Relaxed structures from a DFT study of Al substituting for Sc at the metastable form of the coincidence interface of Al3Sc(111) with N-terminated wurtzite AlN(000-1)

They can include metastable forms and reference structures, such as a clean host or a free molecule. Learned potentials proposed many of the starting structures, and made any amorphous part.

A periodic cell (Al134N52Sc26), relaxed in r2SCAN with the first 42 atoms held:
212
Lattice="11.5584 0 0 -5.7792 10.0099 0 0.3894 -1.8111 26.6901" pbc="T T T"
Al 9.42 2.101 21.526
N 1.853 -0.724 21.648
N 4.977 0.054 21.647
N 8.051 0.807 21.589
N -0.331 1.564 21.59
N 5.889 3.166 21.634
N -2.583 3.933 21.593
N 0.543 4.616 21.643
N 3.635 5.432 21.63
N -1.694 6.969 21.648
N 4.478 8.525 21.636
N 2.796 2.352 21.708
N 6.724 6.248 21.71
N 1.389 7.705 21.703
Al 0.049 -0.235 22.244
Al 3.196 0.533 22.243
Al 6.301 1.373 22.24
Al -1.216 5.163 22.246
Al 1.875 5.885 22.248
Al 4.902 6.737 22.244
Al -3.457 7.501 22.243
Al -0.384 8.271 22.239
Al 8.496 -0.977 22.255
Al 0.986 2.839 22.268
Al 4.128 3.683 22.251
Al 7.207 4.435 22.262
Al 2.168 -0.406 24.785
Al 5.074 -0.422 24.788
Al 5.026 4.549 24.825
Al 2.16 4.64 24.823
Al -2.169 7.077 24.792
Al 3.672 7.075 24.819
Al 8.001 -0.41 24.886
Al 10.89 -0.394 24.856
Al 6.504 2.029 24.861
Al 0.692 2.117 24.888
Sc 3.564 2.085 24.885
Al 7.94 4.536 24.891
Al -0.761 4.61 24.861
Sc 6.538 7.043 24.883
Sc 0.753 7.132 24.888
Sc 9.395 2.08 24.975
Al 3.221 2.21 0.545
Al 4.658 4.703 0.532
Al 0.313 7.229 0.527
Al 6.089 7.197 0.545
Al -4.005 9.731 0.543
Al -1.13 9.723 0.541
Al 1.797 9.721 0.544
Al 4.675 9.728 0.523
Sc 0.352 2.241 0.582
Sc 6.111 2.182 0.581
Al 9.014 2.207 0.579
Al -1.125 4.739 0.585
Al 1.761 4.739 0.551
Al 7.53 4.701 0.581
Sc -2.597 7.229 0.584
Sc 3.215 7.22 0.587
Al 0.32 0.544 2.929
Sc 3.205 0.537 2.922
Al 6.094 0.535 2.936
Sc 8.991 0.529 2.923
Al -1.126 3.047 2.946
Al 4.647 3.035 2.945
Al 7.537 3.036 2.949
Al 1.767 3.051 2.936
Sc 6.082 5.537 2.937
Sc 0.316 5.557 2.929
Al -4.028 8.043 2.926
Al -1.136 8.048 2.933
Al 1.765 8.044 2.943
Al 4.647 8.036 2.936
Al -2.582 5.546 2.95
Al 3.202 5.546 2.954
Al 1.746 1.364 5.289
Al 4.643 1.362 5.309
Al 7.526 1.357 5.305
Al 10.41 1.353 5.289
Al 0.312 3.887 5.302
Al 6.074 3.877 5.33
Sc 8.967 3.871 5.336
Al -1.137 6.367 5.321
Al 1.753 6.367 5.337
Al 4.636 6.362 5.343
Al 7.511 6.366 5.324
Al -2.594 8.857 5.296
Sc 0.302 8.86 5.301
Al 3.194 8.857 5.312
Sc 6.08 8.863 5.285
Sc 3.196 3.863 5.353
Al 1.761 -0.278 7.641
Sc 0.277 2.23 7.609
Al 4.563 -0.306 7.669
Al 7.497 -0.311 7.663
Al 10.409 -0.3 7.652
Al 3.185 2.13 7.746
Sc 6.094 2.205 7.671
Al 8.963 2.203 7.683
Al -1.15 4.705 7.71
Al 1.755 4.681 7.73
Al 7.507 4.711 7.739
Sc -2.618 7.17 7.698
Al 0.273 7.204 7.713
Al 6.071 7.23 7.729
Al 4.634 4.677 7.765
Sc 3.178 7.188 7.769
Al 5.885 0.307 9.886
Al 0.393 0.626 9.854
Sc 8.918 0.54 10.04
Al -1.145 3.049 10.02
Al -4.08 8.319 10.03
Al 4.551 2.702 10.115
Al 1.884 2.948 10.057
Al 7.637 3.062 10.067
Al -2.592 5.517 10.138
Sc 0.307 5.485 10.105
Al -1.322 8.05 10.086
Al 4.622 8.137 10.078
Al 3.192 5.424 10.234
Sc 6.075 5.564 10.2
Al 1.627 8.048 10.154
Sc 3.253 0.408 11.927
Sc 0.052 -0.501 12.304
Sc 6.405 1.532 12.271
Al 0.609 2.757 12.323
Al 4.522 3.993 12.345
Al -3.333 7.327 12.333
Al 9.364 2.21 12.444
Al -1.274 4.959 12.436
Al 1.814 6.228 12.417
Al 4.649 6.76 12.437
Al -0.127 8.474 12.395
Al 7.52 4.434 12.452
Al 2.839 8.967 12.454
N 3.216 0.575 14.132
N 0.972 2.882 14.238
N 4.12 3.7 14.217
N 1.862 5.97 14.328
N -3.445 7.47 14.263
N -0.341 8.249 14.307
N 8.53 -0.957 14.406
N 0.096 -0.222 14.381
N 6.347 1.378 14.372
N 9.435 2.092 14.401
N 7.24 4.443 14.377
N -1.221 5.179 14.359
N 4.965 6.73 14.356
Al 2.778 2.364 14.715
Al 1.913 -0.71 14.786
Al 4.981 0.073 14.769
Al 0.555 4.671 14.835
Al 6.755 6.228 14.845
Al -1.665 6.975 14.842
Al 8.103 0.833 14.91
Al -0.346 1.577 14.862
Al 5.889 3.168 14.861
Al -2.552 3.895 14.893
Al 3.631 5.455 14.861
Al 1.422 7.76 14.882
Al 4.525 8.521 14.894
N 1.902 -0.719 16.709
N 4.971 0.054 16.704
N 2.777 2.362 16.658
N 0.553 4.66 16.744
N 6.759 6.237 16.748
N -1.686 6.985 16.746
N 8.101 0.831 16.83
N -0.342 1.598 16.791
N 5.86 3.16 16.754
N -2.567 3.897 16.817
N 3.64 5.437 16.76
N 1.412 7.745 16.773
N 4.531 8.515 16.787
Al 8.528 -0.994 17.303
Al 0.114 -0.225 17.258
Al 3.21 0.574 17.263
Al 6.288 1.347 17.26
Al 9.44 2.107 17.343
Al 1.02 2.875 17.27
Al 4.081 3.642 17.288
Al 7.194 4.444 17.287
Al -1.218 5.196 17.282
Al 1.864 5.952 17.304
Al 4.981 6.721 17.302
Al -3.458 7.502 17.291
Al -0.363 8.277 17.287
N 8.508 -1.011 19.2
N 0.104 -0.238 19.168
N 3.195 0.571 19.181
N 6.274 1.346 19.169
N 1.03 2.867 19.177
N 4.087 3.64 19.191
N 7.182 4.455 19.189
N -1.216 5.206 19.182
N 1.861 5.944 19.203
N 4.971 6.722 19.204
N -3.467 7.493 19.2
N -0.361 8.274 19.197
N 9.43 2.104 19.336
Al 1.874 -0.726 19.742
Al 4.963 0.055 19.741
Al 8.004 0.753 19.676
Al -0.248 1.552 19.681
Al 5.867 3.15 19.738
Al -2.599 4.008 19.683
Al 0.549 4.651 19.748
Al 3.64 5.436 19.739
Al -1.685 6.991 19.744
Al 4.516 8.515 19.738
Al 2.79 2.358 19.777
Al 6.737 6.24 19.775
Al 1.4 7.72 19.77

A periodic cell (Al134N52Sc26), relaxed in r2SCAN with the first 42 atoms held:
212
Lattice="11.5584 0 0 -5.7792 10.0099 0 0.3894 -1.8111 26.6901" pbc="T T T"
Al 9.42 2.101 21.526
N 1.853 -0.724 21.648
N 4.977 0.054 21.647
N 8.051 0.807 21.589
N -0.331 1.564 21.59
N 5.889 3.166 21.634
N -2.583 3.933 21.593
N 0.543 4.616 21.643
N 3.635 5.432 21.63
N -1.694 6.969 21.648
N 4.478 8.525 21.636
N 2.796 2.352 21.708
N 6.724 6.248 21.71
N 1.389 7.705 21.703
Al 0.049 -0.235 22.244
Al 3.196 0.533 22.243
Al 6.301 1.373 22.24
Al -1.216 5.163 22.246
Al 1.875 5.885 22.248
Al 4.902 6.737 22.244
Al -3.457 7.501 22.243
Al -0.384 8.271 22.239
Al 8.496 -0.977 22.255
Al 0.986 2.839 22.268
Al 4.128 3.683 22.251
Al 7.207 4.435 22.262
Al 2.168 -0.406 24.785
Al 5.074 -0.422 24.788
Al 5.026 4.549 24.825
Al 2.16 4.64 24.823
Al -2.169 7.077 24.792
Al 3.672 7.075 24.819
Al 8.001 -0.41 24.886
Al 10.89 -0.394 24.856
Al 6.504 2.029 24.861
Al 0.692 2.117 24.888
Sc 3.564 2.085 24.885
Al 7.94 4.536 24.891
Al -0.761 4.61 24.861
Sc 6.538 7.043 24.883
Sc 0.753 7.132 24.888
Sc 9.395 2.08 24.975
Al 3.249 2.208 0.538
Al 1.787 4.74 0.545
Al 4.686 4.703 0.523
Al 0.342 7.23 0.523
Al 6.119 7.199 0.541
Al -3.976 9.731 0.537
Al -1.101 9.722 0.539
Al 1.825 9.72 0.54
Al 4.703 9.729 0.522
Sc 0.381 2.239 0.58
Sc 6.142 2.182 0.578
Al 9.045 2.207 0.575
Al -1.097 4.739 0.58
Al 7.56 4.703 0.579
Sc -2.568 7.23 0.579
Sc 3.245 7.221 0.581
Al 0.374 0.544 2.927
Sc 3.258 0.54 2.916
Al 6.151 0.531 2.924
Sc 9.047 0.53 2.921
Al -1.073 3.046 2.946
Al 1.814 3.047 2.927
Al 4.699 3.035 2.927
Al 7.596 3.038 2.941
Al -2.528 5.543 2.943
Al 3.252 5.546 2.935
Sc 6.133 5.537 2.922
Sc 0.37 5.555 2.925
Al -3.974 8.045 2.922
Al -1.081 8.049 2.924
Al 1.817 8.046 2.931
Al 4.702 8.04 2.929
Al 1.817 1.369 5.291
Al 4.717 1.363 5.295
Al 7.61 1.357 5.291
Al 10.492 1.36 5.306
Al 0.386 3.878 5.314
Sc 3.269 3.865 5.301
Al 6.153 3.881 5.303
Sc 9.048 3.872 5.337
Al -1.053 6.365 5.302
Al 1.826 6.369 5.32
Al 4.712 6.366 5.314
Al 7.59 6.367 5.296
Al -2.518 8.861 5.278
Sc 0.378 8.864 5.286
Al 3.273 8.864 5.302
Sc 6.155 8.869 5.284
Al 1.872 -0.281 7.643
Al 7.613 -0.31 7.647
Sc 6.206 2.206 7.624
Sc -2.495 7.158 7.637
Al 4.673 -0.313 7.66
Al 10.527 -0.296 7.687
Al 3.297 2.138 7.688
Sc 0.382 2.211 7.678
Al 9.069 2.197 7.695
Al -1.043 4.698 7.724
Al 1.849 4.686 7.701
Al 4.729 4.68 7.693
Al 7.609 4.709 7.718
Al 0.382 7.203 7.69
Sc 3.293 7.204 7.713
Al 6.191 7.218 7.682
Al 6.046 0.33 9.832
Al -3.88 8.242 9.91
Al 0.54 0.587 10.041
Al 4.739 2.77 10.007
Al 2.032 2.934 10.029
Al -1.19 8.069 10.043
Sc 9.04 0.546 10.063
Al -1.048 3.046 10.083
Al 7.699 3.061 10.079
Sc 0.423 5.499 10.131
Al 3.322 5.533 10.065
Sc 6.165 5.569 10.138
Al 1.777 8.049 10.089
Al 4.818 8.151 10.091
Al -2.513 5.577 10.154
Sc 3.106 0.457 11.944
Sc 6.38 1.537 12.273
Al 0.738 2.85 12.341
Sc 3.709 3.857 12.293
Al -0.003 -0.415 12.409
Al 9.312 2.246 12.434
Al 7.487 4.464 12.433
Al -1.258 4.881 12.415
Al 1.929 6.276 12.429
Al 4.784 6.759 12.447
Al -3.947 7.429 12.35
Al -0.034 8.485 12.369
Al 2.768 9.026 12.468
N 3.16 0.555 14.155
N -3.519 7.459 14.241
N 0.018 -0.189 14.336
N 0.922 2.88 14.284
N 4.042 3.666 14.347
N -1.256 5.187 14.328
N -0.385 8.258 14.267
N 8.512 -0.945 14.412
N 6.296 1.378 14.366
N 9.396 2.103 14.38
N 7.186 4.427 14.355
N 1.841 5.988 14.351
N 4.936 6.734 14.388
Al 1.84 -0.718 14.762
Al 4.931 0.067 14.773
Al 2.719 2.328 14.793
Al 0.52 4.692 14.839
Al -1.722 6.986 14.79
Al 8.065 0.844 14.906
Al -0.402 1.595 14.878
Al 5.824 3.169 14.87
Al -2.594 3.903 14.876
Al 3.605 5.463 14.898
Al 6.712 6.209 14.865
Al 1.386 7.774 14.875
Al 4.496 8.527 14.901
N 1.85 -0.723 16.695
N 4.936 0.052 16.706
N 2.73 2.343 16.709
N 0.522 4.67 16.746
N -1.721 6.991 16.714
N 8.071 0.838 16.825
N -0.381 1.598 16.8
N 5.839 3.155 16.768
N -2.595 3.902 16.804
N 3.612 5.447 16.791
N 6.734 6.225 16.76
N 1.38 7.757 16.768
N 4.507 8.521 16.792
Al 8.501 -0.987 17.3
Al 0.082 -0.222 17.277
Al 3.171 0.558 17.273
Al 6.258 1.345 17.265
Al 9.406 2.113 17.347
Al 0.98 2.88 17.283
Al 4.052 3.639 17.284
Al 7.169 4.437 17.296
Al -1.25 5.206 17.273
Al 1.834 5.962 17.307
Al 4.958 6.725 17.312
Al -3.487 7.5 17.283
Al -0.396 8.276 17.281
N 8.492 -1.009 19.199
N 0.089 -0.236 19.177
N 3.177 0.562 19.188
N 6.257 1.342 19.172
N 1.008 2.872 19.185
N 4.071 3.638 19.193
N 7.169 4.453 19.195
N -1.236 5.211 19.176
N 1.842 5.949 19.206
N 4.958 6.725 19.211
N -3.482 7.494 19.195
N -0.379 8.272 19.194
N 9.414 2.107 19.337
Al 1.86 -0.73 19.747
Al 4.948 0.052 19.742
Al 7.989 0.754 19.68
Al -0.262 1.555 19.683
Al 5.852 3.149 19.738
Al -2.612 4.01 19.687
Al 0.532 4.656 19.748
Al 3.626 5.435 19.736
Al -1.701 6.992 19.745
Al 4.501 8.515 19.741
Al 2.775 2.357 19.774
Al 6.724 6.24 19.775
Al 1.384 7.722 19.77

A periodic cell (Al133N52Sc27), relaxed in r2SCAN with the first 42 atoms held:
212
Lattice="11.5584 0 0 -5.7792 10.0099 0 0.3894 -1.8111 26.6901" pbc="T T T"
Al 9.42 2.101 21.526
N 1.853 -0.724 21.648
N 4.977 0.054 21.647
N 8.051 0.807 21.589
N -0.331 1.564 21.59
N 5.889 3.166 21.634
N -2.583 3.933 21.593
N 0.543 4.616 21.643
N 3.635 5.432 21.63
N -1.694 6.969 21.648
N 4.478 8.525 21.636
N 2.796 2.352 21.708
N 6.724 6.248 21.71
N 1.389 7.705 21.703
Al 0.049 -0.235 22.244
Al 3.196 0.533 22.243
Al 6.301 1.373 22.24
Al -1.216 5.163 22.246
Al 1.875 5.885 22.248
Al 4.902 6.737 22.244
Al -3.457 7.501 22.243
Al -0.384 8.271 22.239
Al 8.496 -0.977 22.255
Al 0.986 2.839 22.268
Al 4.128 3.683 22.251
Al 7.207 4.435 22.262
Al 2.168 -0.406 24.785
Al 5.074 -0.422 24.788
Al 5.026 4.549 24.825
Al 2.16 4.64 24.823
Al -2.169 7.077 24.792
Al 3.672 7.075 24.819
Al 8.001 -0.41 24.886
Al 10.89 -0.394 24.856
Al 6.504 2.029 24.861
Al 0.692 2.117 24.888
Sc 3.564 2.085 24.885
Al 7.94 4.536 24.891
Al -0.761 4.61 24.861
Sc 6.538 7.043 24.883
Sc 0.753 7.132 24.888
Sc 9.395 2.08 24.975
Al 3.233 2.216 0.537
Al 1.772 4.747 0.543
Al 4.67 4.71 0.523
Al 0.325 7.236 0.522
Al 6.103 7.205 0.539
Al -3.992 9.739 0.536
Al -1.118 9.73 0.535
Al 1.809 9.728 0.538
Al 4.687 9.736 0.519
Sc 0.364 2.247 0.578
Sc 6.125 2.189 0.575
Al 9.027 2.214 0.574
Al -1.112 4.747 0.578
Al 7.543 4.71 0.576
Sc -2.585 7.237 0.579
Sc 3.228 7.228 0.579
Al 6.119 0.546 2.92
Sc 9.015 0.543 2.913
Al 0.344 0.558 2.921
Sc 3.227 0.552 2.913
Al 4.67 3.049 2.924
Al -1.104 3.061 2.939
Al 1.788 3.064 2.92
Al 7.564 3.051 2.937
Al -2.559 5.561 2.944
Sc 0.339 5.569 2.921
Al 3.224 5.559 2.931
Sc 6.105 5.552 2.922
Al -4.004 8.057 2.919
Al -1.114 8.062 2.923
Al 1.786 8.058 2.927
Al 4.672 8.051 2.924
Al 1.779 1.384 5.282
Al 4.676 1.381 5.287
Al 7.564 1.376 5.283
Al 10.449 1.378 5.288
Al 0.344 3.904 5.294
Sc 3.228 3.884 5.298
Al 6.111 3.899 5.3
Sc 9.003 3.892 5.328
Al -1.106 6.389 5.309
Al 1.781 6.39 5.313
Al 4.67 6.385 5.313
Al 7.547 6.39 5.307
Al -2.562 8.877 5.282
Sc 0.334 8.882 5.277
Al 3.228 8.882 5.292
Sc 6.113 8.886 5.272
Al 4.609 -0.287 7.647
Al 7.537 -0.287 7.637
Al 10.46 -0.261 7.645
Al 1.806 -0.244 7.635
Sc 6.158 2.224 7.62
Sc 0.336 2.266 7.628
Al 3.256 2.165 7.69
Al 9.016 2.231 7.676
Al -1.103 4.736 7.706
Al 1.805 4.72 7.691
Al 4.686 4.707 7.691
Al 7.551 4.74 7.717
Sc -2.581 7.202 7.687
Al 0.312 7.231 7.687
Sc 3.224 7.232 7.706
Al 6.117 7.259 7.697
Al 5.95 0.348 9.841
Al 0.446 0.659 9.882
Sc 8.945 0.569 10.026
Al 4.701 2.798 10.014
Al 1.981 2.99 10.012
Al -4.034 8.339 10.025
Al -1.1 3.071 10.057
Al 7.651 3.086 10.082
Sc 0.37 5.502 10.105
Al 3.262 5.542 10.051
Al -2.548 5.553 10.121
Sc 6.122 5.615 10.144
Al -1.272 8.081 10.085
Al 1.669 8.069 10.092
Al 4.648 8.165 10.054
Sc 3.233 0.466 11.955
Sc 0.035 -0.521 12.303
Sc 6.385 1.529 12.275
Al 0.691 2.72 12.326
Sc 3.655 3.876 12.299
Al -3.43 7.268 12.324
Al 9.354 2.217 12.431
Al 7.499 4.474 12.431
Al -1.282 4.938 12.425
Al 1.867 6.264 12.425
Al 4.673 6.678 12.426
Al -0.071 8.479 12.391
Al 2.811 8.99 12.454
N 3.193 0.55 14.158
N 0.95 2.867 14.274
N 4.054 3.653 14.343
N -1.233 5.17 14.348
N -3.464 7.453 14.254
N -0.354 8.247 14.295
N 8.522 -0.956 14.412
N 0.079 -0.233 14.38
N 6.322 1.377 14.369
N 9.419 2.087 14.383
N 7.2 4.42 14.351
N 1.844 5.973 14.355
N 4.956 6.724 14.365
Al 1.892 -0.733 14.795
Al 4.965 0.063 14.777
Al 2.738 2.317 14.801
Al 0.539 4.667 14.845
Al 6.735 6.211 14.843
Al -1.677 6.969 14.828
Al 8.084 0.833 14.908
Al -0.369 1.566 14.868
Al 5.838 3.166 14.87
Al -2.577 3.888 14.877
Al 3.619 5.454 14.889
Al 1.409 7.762 14.887
Al 4.512 8.51 14.9
N 1.885 -0.735 16.716
N 4.958 0.047 16.712
N 2.746 2.333 16.715
N 6.749 6.223 16.747
N -1.697 6.979 16.738
N 8.087 0.829 16.828
N -0.363 1.589 16.797
N 5.852 3.15 16.768
N -2.582 3.893 16.806
N 0.539 4.655 16.753
N 3.627 5.439 16.784
N 1.398 7.746 16.778
N 4.519 8.508 16.793
Al 8.517 -0.996 17.304
Al 0.1 -0.233 17.265
Al 3.195 0.552 17.284
Al 6.276 1.342 17.267
Al 9.423 2.104 17.345
Al 0.994 2.867 17.287
Al 4.066 3.633 17.285
Al 7.182 4.434 17.291
Al -1.233 5.191 17.28
Al 1.85 5.951 17.309
Al 4.973 6.716 17.31
Al -3.469 7.487 17.292
Al -0.375 8.271 17.29
N 8.502 -1.013 19.202
N 0.098 -0.242 19.172
N 3.189 0.559 19.195
N 6.267 1.34 19.174
N 1.016 2.864 19.188
N 4.079 3.635 19.193
N 7.176 4.45 19.192
N -1.227 5.203 19.181
N 1.852 5.942 19.209
N 4.967 6.72 19.21
N -3.473 7.486 19.201
N -0.369 8.269 19.2
N 9.422 2.103 19.337
Al 1.867 -0.734 19.745
Al 4.958 0.049 19.745
Al 7.998 0.751 19.679
Al -0.256 1.548 19.683
Al 5.859 3.147 19.737
Al -2.606 4.006 19.686
Al 0.54 4.649 19.749
Al 3.634 5.431 19.737
Al -1.692 6.987 19.745
Al 4.51 8.512 19.74
Al 2.782 2.354 19.776
Al 6.731 6.236 19.777
Al 1.394 7.718 19.771

A periodic cell (Al134N52Sc26), relaxed in r2SCAN with the first 42 atoms held:
212
Lattice="11.5584 0 0 -5.7792 10.0099 0 0.3894 -1.8111 26.6901" pbc="T T T"
Al 9.42 2.101 21.526
N 1.853 -0.724 21.648
N 4.977 0.054 21.647
N 8.051 0.807 21.589
N -0.331 1.564 21.59
N 5.889 3.166 21.634
N -2.583 3.933 21.593
N 0.543 4.616 21.643
N 3.635 5.432 21.63
N -1.694 6.969 21.648
N 4.478 8.525 21.636
N 2.796 2.352 21.708
N 6.724 6.248 21.71
N 1.389 7.705 21.703
Al 0.049 -0.235 22.244
Al 3.196 0.533 22.243
Al 6.301 1.373 22.24
Al -1.216 5.163 22.246
Al 1.875 5.885 22.248
Al 4.902 6.737 22.244
Al -3.457 7.501 22.243
Al -0.384 8.271 22.239
Al 8.496 -0.977 22.255
Al 0.986 2.839 22.268
Al 4.128 3.683 22.251
Al 7.207 4.435 22.262
Al 2.168 -0.406 24.785
Al 5.074 -0.422 24.788
Al 5.026 4.549 24.825
Al 2.16 4.64 24.823
Al -2.169 7.077 24.792
Al 3.672 7.075 24.819
Al 8.001 -0.41 24.886
Al 10.89 -0.394 24.856
Al 6.504 2.029 24.861
Al 0.692 2.117 24.888
Sc 3.564 2.085 24.885
Al 7.94 4.536 24.891
Al -0.761 4.61 24.861
Sc 6.538 7.043 24.883
Sc 0.753 7.132 24.888
Sc 9.395 2.08 24.975
Al 3.236 2.22 0.536
Al 4.672 4.715 0.521
Al 1.775 4.752 0.54
Al 0.328 7.24 0.52
Al 6.106 7.21 0.538
Al -3.988 9.743 0.534
Al -1.116 9.735 0.534
Al 1.812 9.732 0.536
Al 4.692 9.74 0.518
Sc 6.128 2.193 0.571
Al 9.031 2.217 0.571
Sc 0.367 2.252 0.576
Al 7.546 4.715 0.574
Al -1.109 4.753 0.575
Sc -2.582 7.243 0.579
Sc 3.232 7.234 0.575
Al 0.349 0.566 2.92
Sc 3.232 0.558 2.916
Al 6.125 0.554 2.915
Sc 9.022 0.551 2.908
Al -1.098 3.07 2.935
Al 1.793 3.072 2.916
Al 4.675 3.057 2.917
Al 7.569 3.06 2.93
Al -2.554 5.572 2.942
Sc 0.344 5.577 2.917
Al 3.23 5.569 2.924
Sc 6.11 5.561 2.918
Al -3.999 8.065 2.92
Al -1.109 8.069 2.923
Al 1.791 8.067 2.921
Al 4.679 8.06 2.92
Al 1.785 1.4 5.279
Al 4.683 1.397 5.277
Al 7.574 1.387 5.27
Al 10.455 1.39 5.282
Al 0.349 3.918 5.288
Sc 3.234 3.902 5.287
Al 6.118 3.913 5.288
Sc 9.008 3.904 5.317
Al -1.097 6.403 5.309
Al 1.79 6.402 5.304
Al 4.68 6.398 5.306
Al 7.555 6.405 5.31
Al -2.553 8.888 5.287
Sc 0.344 8.893 5.274
Al 3.239 8.887 5.275
Sc 6.121 8.898 5.277
Al 4.618 -0.259 7.643
Al 7.578 -0.274 7.605
Al 1.817 -0.218 7.646
Al 10.46 -0.245 7.635
Sc 6.17 2.241 7.589
Sc 0.334 2.284 7.618
Al 3.258 2.191 7.671
Al 9.022 2.254 7.667
Al 1.807 4.741 7.683
Al 4.7 4.726 7.686
Al -1.104 4.751 7.696
Al 7.562 4.756 7.706
Sc -2.569 7.229 7.698
Al 0.333 7.238 7.682
Sc 3.247 7.243 7.693
Al 6.131 7.274 7.705
Al 6.061 0.37 9.751
Al 0.395 0.664 9.851
Al 4.702 2.862 9.934
Sc 8.959 0.572 10.007
Al 1.958 3.035 9.956
Al -1.196 8.084 10.024
Al -3.989 8.371 10.033
Al -1.106 3.08 10.075
Al 7.642 3.073 10.091
Al -2.538 5.549 10.101
Sc 0.37 5.518 10.097
Al 3.273 5.554 10.055
Sc 6.144 5.639 10.14
Al 1.702 8.068 10.101
Al 4.655 8.175 10.074
Sc 6.231 1.492 12.249
Sc 0.14 -0.509 12.294
Al 3.202 0.619 12.31
Al 0.753 2.636 12.316
Sc 3.643 3.787 12.276
Al -3.38 7.233 12.306
Al 9.335 2.198 12.415
Al 7.479 4.453 12.425
Al -1.291 4.928 12.413
Al 1.873 6.247 12.409
Al 4.689 6.668 12.412
Al -0.128 8.477 12.38
Al 2.808 9.006 12.433
N -3.472 7.457 14.237
N 3.179 0.534 14.289
N 0.953 2.856 14.276
N 4.049 3.645 14.342
N 7.194 4.41 14.347
N -1.236 5.162 14.338
N 1.844 5.968 14.34
N 4.951 6.717 14.348
N -0.364 8.248 14.292
N 8.52 -0.963 14.388
N 0.085 -0.245 14.381
N 6.303 1.363 14.359
N 9.412 2.077 14.365
Al 1.879 -0.752 14.843
Al 4.966 0.051 14.819
Al 2.732 2.328 14.838
Al 0.537 4.659 14.834
Al 6.732 6.204 14.832
Al -1.683 6.962 14.821
Al 8.072 0.826 14.889
Al -0.373 1.558 14.86
Al 5.833 3.156 14.866
Al -2.581 3.879 14.866
Al 3.617 5.445 14.88
Al 1.404 7.757 14.874
Al 4.51 8.505 14.888
N 1.874 -0.749 16.748
N 4.962 0.039 16.738
N 2.743 2.337 16.74
N 0.536 4.652 16.746
N 6.746 6.217 16.739
N -1.703 6.974 16.733
N 8.083 0.823 16.815
N -0.368 1.583 16.793
N 5.849 3.143 16.767
N -2.585 3.886 16.798
N 3.626 5.436 16.778
N 1.395 7.741 16.767
N 4.513 8.502 16.784
Al 8.513 -1 17.299
Al 0.088 -0.238 17.272
Al 3.19 0.548 17.291
Al 6.278 1.339 17.274
Al 9.418 2.098 17.339
Al 0.987 2.866 17.291
Al 4.067 3.634 17.291
Al 7.179 4.428 17.286
Al -1.236 5.185 17.274
Al 1.848 5.947 17.304
Al 4.97 6.713 17.306
Al -3.473 7.475 17.302
Al -0.376 8.26 17.296
N 8.499 -1.015 19.198
N 0.091 -0.244 19.177
N 3.187 0.556 19.2
N 6.269 1.339 19.178
N 1.011 2.863 19.19
N 4.08 3.636 19.197
N 7.176 4.448 19.189
N -1.228 5.199 19.177
N 1.851 5.94 19.205
N 4.966 6.718 19.207
N -3.474 7.479 19.207
N -0.369 8.262 19.203
N 9.419 2.099 19.334
Al 1.864 -0.737 19.745
Al 4.958 0.046 19.745
Al 7.998 0.748 19.681
Al -0.259 1.546 19.685
Al 5.86 3.146 19.739
Al -2.608 4.003 19.684
Al 0.538 4.648 19.749
Al 3.633 5.431 19.738
Al -1.693 6.982 19.748
Al 4.507 8.509 19.741
Al 2.781 2.353 19.775
Al 6.729 6.231 19.779
Al 1.393 7.714 19.772
